Relaxed surfaces of KNiCr4S8 (C2/m)

Miller indices refer to the conventional cell with roughly a = 17.6 Å, b = 3.4 Å, c = 8.5 Å, beta = 104.5°. A slab's termination, or an adsorbate's site, needn't be the most stable one. Unless it was free, the lattice is the bulk crystal's, which may come from another functional.

A (20-1) slab with H added as an adsorbate (32 Cr, 1 H, 8 K, 8 Ni and 64 S atoms, net moment 0.6 μB), relaxed in RPBE with the first 90 atoms held:
113
Lattice="7.0515 0 0 0 21.1813 0 0 0 29.7326" pbc="T T F"
K 1.761 10.555 7.015
K 0.001 21.146 7.015
S 0.004 7.857 7.61
S 3.522 7.86 7.617
S 1.758 18.447 7.61
S 5.292 18.45 7.616
S 3.53 4.579 7.828
S 7.048 4.573 7.825
S 1.766 15.164 7.825
S 5.284 15.169 7.828
Cr 1.764 6.286 7.889
Cr 5.288 6.291 7.881
Cr 3.526 16.882 7.88
Cr 7.05 16.876 7.888
S 1.765 1.811 9.046
S 5.287 1.808 9.047
S 3.527 12.399 9.047
S 7.049 12.401 9.046
Cr 1.762 4.115 9.586
Cr 5.29 4.113 9.585
Cr 0 14.706 9.586
Cr 3.524 14.703 9.585
S 1.763 6.549 10.11
S 5.288 6.549 10.104
Ni 3.527 8.082 10.066
Ni 7.05 8.08 10.065
S 1.762 9.652 10.104
S 5.289 9.653 10.083
S 3.526 17.14 10.103
S 7.051 17.139 10.11
Ni 1.764 18.671 10.065
Ni 5.287 18.672 10.065
S 0.001 20.242 10.104
S 3.525 20.244 10.083
Cr 0.001 1.501 10.606
Cr 3.525 1.475 10.59
Cr 1.761 12.092 10.606
Cr 5.29 12.065 10.59
S 0 3.809 11.161
S 3.526 3.792 11.155
S 1.762 14.399 11.161
S 5.288 14.383 11.155
S 1.763 0.975 12.348
S 5.289 0.975 12.345
S 0 11.566 12.348
S 3.525 11.566 12.345
S 3.527 8.201 12.387
S 7.05 8.201 12.388
Cr 5.29 9.785 12.434
S 1.765 18.791 12.387
S 5.287 18.792 12.387
Cr 3.524 20.375 12.434
Cr 1.761 9.787 12.453
Cr 0.001 20.377 12.452
K 1.763 5.532 13.616
K 5.289 5.532 13.616
K 0 16.123 13.616
K 3.525 16.123 13.616
Cr 1.764 1.28 14.798
Cr 5.287 1.278 14.78
S 0.002 2.863 14.846
S 3.524 2.864 14.845
Cr 3.527 11.869 14.78
Cr 7.05 11.871 14.798
S 1.761 13.454 14.846
S 5.29 13.455 14.845
S 1.763 10.09 14.888
S 5.288 10.09 14.885
S -0.001 20.68 14.888
S 3.526 20.68 14.885
S 0 7.273 16.077
S 3.526 7.256 16.071
S 5.288 17.847 16.071
S 1.763 17.863 16.078
Cr 3.527 9.564 16.627
Cr 7.05 9.59 16.643
Cr 1.764 20.181 16.643
Cr 5.287 20.155 16.627
S 1.764 1.412 17.15
S 5.288 1.413 17.129
S 1.763 4.515 17.129
S 5.289 4.516 17.122
S 3.526 12.004 17.129
S 7.051 12.002 17.15
S 0 15.106 17.129
S 3.525 15.107 17.123
Ni 0.001 2.983 17.167
Ni 3.525 2.985 17.168
Ni 1.762 13.574 17.167
Ni 5.289 13.575 17.168
Cr 1.807 6.957 17.619
Cr 5.244 6.954 17.618
Cr 3.526 17.542 17.646
Cr 7.051 17.54 17.647
S 5.289 9.248 18.199
S 1.763 9.251 18.197
S 0.003 19.841 18.183
S 3.524 19.845 18.188
S 0.003 6.429 19.33
Cr 3.525 15.375 19.346
Cr 1.838 4.655 19.403
Cr 5.214 4.664 19.398
S 3.522 6.474 19.41
Cr 0 15.372 19.353
S 1.759 17.08 19.405
S 5.292 17.088 19.407
S 1.764 13.809 19.638
S 7.047 3.208 19.738
S 5.287 13.814 19.654
S 3.53 3.19 19.922
K 5.323 0.469 20.217
K 3.529 11.176 20.191
H 0.005 7.375 20.302

A (20-1) slab with H added as an adsorbate (32 Cr, 1 H, 8 K, 8 Ni and 64 S atoms, net moment 0.9 μB), relaxed in RPBE with the first 90 atoms held:
113
Lattice="7.0515 0 0 0 21.1813 0 0 0 29.7326" pbc="T T F"
K 1.761 10.555 7.015
K 0.001 21.146 7.015
S 0.004 7.857 7.61
S 3.522 7.86 7.617
S 1.758 18.447 7.61
S 5.292 18.45 7.616
S 3.53 4.579 7.828
S 7.048 4.573 7.825
S 1.766 15.164 7.825
S 5.284 15.169 7.828
Cr 1.764 6.286 7.889
Cr 5.288 6.291 7.881
Cr 3.526 16.882 7.88
Cr 7.05 16.876 7.888
S 1.765 1.811 9.046
S 5.287 1.808 9.047
S 3.527 12.399 9.047
S 7.049 12.401 9.046
Cr 1.762 4.115 9.586
Cr 5.29 4.113 9.585
Cr 0 14.706 9.586
Cr 3.524 14.703 9.585
S 1.763 6.549 10.11
S 5.288 6.549 10.104
Ni 3.527 8.082 10.066
Ni 7.05 8.08 10.065
S 1.762 9.652 10.104
S 5.289 9.653 10.083
S 3.526 17.14 10.103
S 7.051 17.139 10.11
Ni 1.764 18.671 10.065
Ni 5.287 18.672 10.065
S 0.001 20.242 10.104
S 3.525 20.244 10.083
Cr 0.001 1.501 10.606
Cr 3.525 1.475 10.59
Cr 1.761 12.092 10.606
Cr 5.29 12.065 10.59
S 0 3.809 11.161
S 3.526 3.792 11.155
S 1.762 14.399 11.161
S 5.288 14.383 11.155
S 1.763 0.975 12.348
S 5.289 0.975 12.345
S 0 11.566 12.348
S 3.525 11.566 12.345
S 3.527 8.201 12.387
S 7.05 8.201 12.388
Cr 5.29 9.785 12.434
S 1.765 18.791 12.387
S 5.287 18.792 12.387
Cr 3.524 20.375 12.434
Cr 1.761 9.787 12.453
Cr 0.001 20.377 12.452
K 1.763 5.532 13.616
K 5.289 5.532 13.616
K 0 16.123 13.616
K 3.525 16.123 13.616
Cr 1.764 1.28 14.798
Cr 5.287 1.278 14.78
S 0.002 2.863 14.846
S 3.524 2.864 14.845
Cr 3.527 11.869 14.78
Cr 7.05 11.871 14.798
S 1.761 13.454 14.846
S 5.29 13.455 14.845
S 1.763 10.09 14.888
S 5.288 10.09 14.885
S -0.001 20.68 14.888
S 3.526 20.68 14.885
S 0 7.273 16.077
S 3.526 7.256 16.071
S 5.288 17.847 16.071
S 1.763 17.863 16.078
Cr 3.527 9.564 16.627
Cr 7.05 9.59 16.643
Cr 1.764 20.181 16.643
Cr 5.287 20.155 16.627
S 1.764 1.412 17.15
S 5.288 1.413 17.129
S 1.763 4.515 17.129
S 5.289 4.516 17.122
S 3.526 12.004 17.129
S 7.051 12.002 17.15
S 0 15.106 17.129
S 3.525 15.107 17.123
Ni 0.001 2.983 17.167
Ni 3.525 2.985 17.168
Ni 1.762 13.574 17.167
Ni 5.289 13.575 17.168
Cr 1.763 6.946 17.647
Cr 5.288 6.951 17.647
Cr 3.538 17.538 17.629
Cr 7.039 17.539 17.63
S 1.759 9.248 18.183
S 5.289 9.256 18.19
S 0.004 19.839 18.188
S 3.522 19.837 18.19
Cr 5.289 4.779 19.346
Cr 1.763 4.774 19.354
S 0.004 6.485 19.406
S 3.522 6.491 19.409
Cr 0.034 15.381 19.378
Cr 3.5 15.385 19.371
S 1.763 17.033 19.395
S 5.295 17.071 19.388
S 3.529 3.211 19.636
S 7.048 3.207 19.623
S 1.772 13.84 19.76
K 5.286 0.528 20.207
K 3.448 11.074 20.211
S 5.29 13.956 20.427
H 5.249 14.642 21.601

A (20-1) slab with OH added as an adsorbate (32 Cr, 1 H, 8 K, 8 Ni, 1 O and 64 S atoms, net moment 0.5 μB), relaxed in RPBE with the first 90 atoms held:
114
Lattice="7.0515 0 0 0 21.1813 0 0 0 29.7326" pbc="T T F"
K 1.761 10.555 7.015
K 0.001 21.146 7.015
S 0.004 7.857 7.61
S 3.522 7.86 7.617
S 1.758 18.447 7.61
S 5.292 18.45 7.616
S 3.53 4.579 7.828
S 7.048 4.573 7.825
S 1.766 15.164 7.825
S 5.284 15.169 7.828
Cr 1.764 6.286 7.889
Cr 5.288 6.291 7.881
Cr 3.526 16.882 7.88
Cr 7.05 16.876 7.888
S 1.765 1.811 9.046
S 5.287 1.808 9.047
S 3.527 12.399 9.047
S 7.049 12.401 9.046
Cr 1.762 4.115 9.586
Cr 5.29 4.113 9.585
Cr 0 14.706 9.586
Cr 3.524 14.703 9.585
S 1.763 6.549 10.11
S 5.288 6.549 10.104
Ni 3.527 8.082 10.066
Ni 7.05 8.08 10.065
S 1.762 9.652 10.104
S 5.289 9.653 10.083
S 3.526 17.14 10.103
S 7.051 17.139 10.11
Ni 1.764 18.671 10.065
Ni 5.287 18.672 10.065
S 0.001 20.242 10.104
S 3.525 20.244 10.083
Cr 0.001 1.501 10.606
Cr 3.525 1.475 10.59
Cr 1.761 12.092 10.606
Cr 5.29 12.065 10.59
S 0 3.809 11.161
S 3.526 3.792 11.155
S 1.762 14.399 11.161
S 5.288 14.383 11.155
S 1.763 0.975 12.348
S 5.289 0.975 12.345
S 0 11.566 12.348
S 3.525 11.566 12.345
S 3.527 8.201 12.387
S 7.05 8.201 12.388
Cr 5.29 9.785 12.434
S 1.765 18.791 12.387
S 5.287 18.792 12.387
Cr 3.524 20.375 12.434
Cr 1.761 9.787 12.453
Cr 0.001 20.377 12.452
K 1.763 5.532 13.616
K 5.289 5.532 13.616
K 0 16.123 13.616
K 3.525 16.123 13.616
Cr 1.764 1.28 14.798
Cr 5.287 1.278 14.78
S 0.002 2.863 14.846
S 3.524 2.864 14.845
Cr 3.527 11.869 14.78
Cr 7.05 11.871 14.798
S 1.761 13.454 14.846
S 5.29 13.455 14.845
S 1.763 10.09 14.888
S 5.288 10.09 14.885
S -0.001 20.68 14.888
S 3.526 20.68 14.885
S 0 7.273 16.077
S 3.526 7.256 16.071
S 5.288 17.847 16.071
S 1.763 17.863 16.078
Cr 3.527 9.564 16.627
Cr 7.05 9.59 16.643
Cr 1.764 20.181 16.643
Cr 5.287 20.155 16.627
S 1.764 1.412 17.15
S 5.288 1.413 17.129
S 1.763 4.515 17.129
S 5.289 4.516 17.122
S 3.526 12.004 17.129
S 7.051 12.002 17.15
S 0 15.106 17.129
S 3.525 15.107 17.123
Ni 0.001 2.983 17.167
Ni 3.525 2.985 17.168
Ni 1.762 13.574 17.167
Ni 5.289 13.575 17.168
Cr 3.527 17.541 17.649
Cr 7.05 17.544 17.65
Cr 5.287 6.901 17.666
Cr 1.764 6.967 17.65
S 5.29 9.234 18.182
S 1.761 9.27 18.181
S 3.525 19.848 18.187
S 0 19.851 18.186
Cr 1.771 4.791 19.336
Cr 3.525 15.369 19.346
S 0.049 6.517 19.405
S 3.47 6.531 19.376
Cr 0.002 15.363 19.354
S 1.759 17.077 19.404
S 5.293 17.082 19.407
S 0.021 3.18 19.479
S 3.503 3.176 19.493
Cr 5.297 4.773 19.56
S 1.768 13.793 19.614
S 5.284 13.797 19.619
K 3.544 11.07 20.232
K 5.285 0.557 20.273
O 5.271 4.801 21.434
H 5.892 5.462 21.786

A (20-1) slab (32 Cr, 8 K, 8 Ni and 64 S atoms), relaxed in RPBE with the first 90 atoms held:
112
Lattice="7.0515 0 0 0 21.1813 0 0 0 29.7326" pbc="T T F"
K 1.761 10.555 7.015
K 0.001 21.146 7.015
S 0.004 7.857 7.61
S 3.522 7.86 7.617
S 1.758 18.447 7.61
S 5.292 18.45 7.616
S 3.53 4.579 7.828
S 7.048 4.573 7.825
S 1.766 15.164 7.825
S 5.284 15.169 7.828
Cr 1.764 6.286 7.889
Cr 5.288 6.291 7.881
Cr 3.526 16.882 7.88
Cr 7.05 16.876 7.888
S 1.765 1.811 9.046
S 5.287 1.808 9.047
S 3.527 12.399 9.047
S 7.049 12.401 9.046
Cr 1.762 4.115 9.586
Cr 5.29 4.113 9.585
Cr 0 14.706 9.586
Cr 3.524 14.703 9.585
S 1.763 6.549 10.11
S 5.288 6.549 10.104
Ni 3.527 8.082 10.066
Ni 7.05 8.08 10.065
S 1.762 9.652 10.104
S 5.289 9.653 10.083
S 3.526 17.14 10.103
S 7.051 17.139 10.11
Ni 1.764 18.671 10.065
Ni 5.287 18.672 10.065
S 0.001 20.242 10.104
S 3.525 20.244 10.083
Cr 0.001 1.501 10.606
Cr 3.525 1.475 10.59
Cr 1.761 12.092 10.606
Cr 5.29 12.065 10.59
S 0 3.809 11.161
S 3.526 3.792 11.155
S 1.762 14.399 11.161
S 5.288 14.383 11.155
S 1.763 0.975 12.348
S 5.289 0.975 12.345
S 0 11.566 12.348
S 3.525 11.566 12.345
S 3.527 8.201 12.387
S 7.05 8.201 12.388
Cr 5.29 9.785 12.434
S 1.765 18.791 12.387
S 5.287 18.792 12.387
Cr 3.524 20.375 12.434
Cr 1.761 9.787 12.453
Cr 0.001 20.377 12.452
K 1.763 5.532 13.616
K 5.289 5.532 13.616
K 0 16.123 13.616
K 3.525 16.123 13.616
Cr 1.764 1.28 14.798
Cr 5.287 1.278 14.78
S 0.002 2.863 14.846
S 3.524 2.864 14.845
Cr 3.527 11.869 14.78
Cr 7.05 11.871 14.798
S 1.761 13.454 14.846
S 5.29 13.455 14.845
S 1.763 10.09 14.888
S 5.288 10.09 14.885
S -0.001 20.68 14.888
S 3.526 20.68 14.885
S 0 7.273 16.077
S 3.526 7.256 16.071
S 5.288 17.847 16.071
S 1.763 17.863 16.078
Cr 3.527 9.564 16.627
Cr 7.05 9.59 16.643
Cr 1.764 20.181 16.643
Cr 5.287 20.155 16.627
S 1.764 1.412 17.15
S 5.288 1.413 17.129
S 1.763 4.515 17.129
S 5.289 4.516 17.122
S 3.526 12.004 17.129
S 7.051 12.002 17.15
S 0 15.106 17.129
S 3.525 15.107 17.123
Ni 0.001 2.983 17.167
Ni 3.525 2.985 17.168
Ni 1.762 13.574 17.167
Ni 5.289 13.575 17.168
Cr 5.288 6.948 17.647
Cr 1.764 6.952 17.649
Cr 3.526 17.539 17.647
Cr 7.05 17.541 17.649
S 1.761 9.256 18.186
S 5.29 9.253 18.187
S 0.001 19.847 18.185
S 3.524 19.844 18.187
Cr 5.29 4.78 19.346
Cr 3.524 15.369 19.346
Cr 1.762 4.775 19.354
S 0.004 6.487 19.406
S 3.522 6.494 19.408
Cr 0 15.363 19.354
S 1.758 17.077 19.404
S 5.292 17.083 19.407
S 3.53 3.212 19.63
S 7.048 3.207 19.618
S 1.766 13.797 19.623
S 5.284 13.801 19.633
K 5.286 0.508 20.219
K 3.528 11.103 20.22
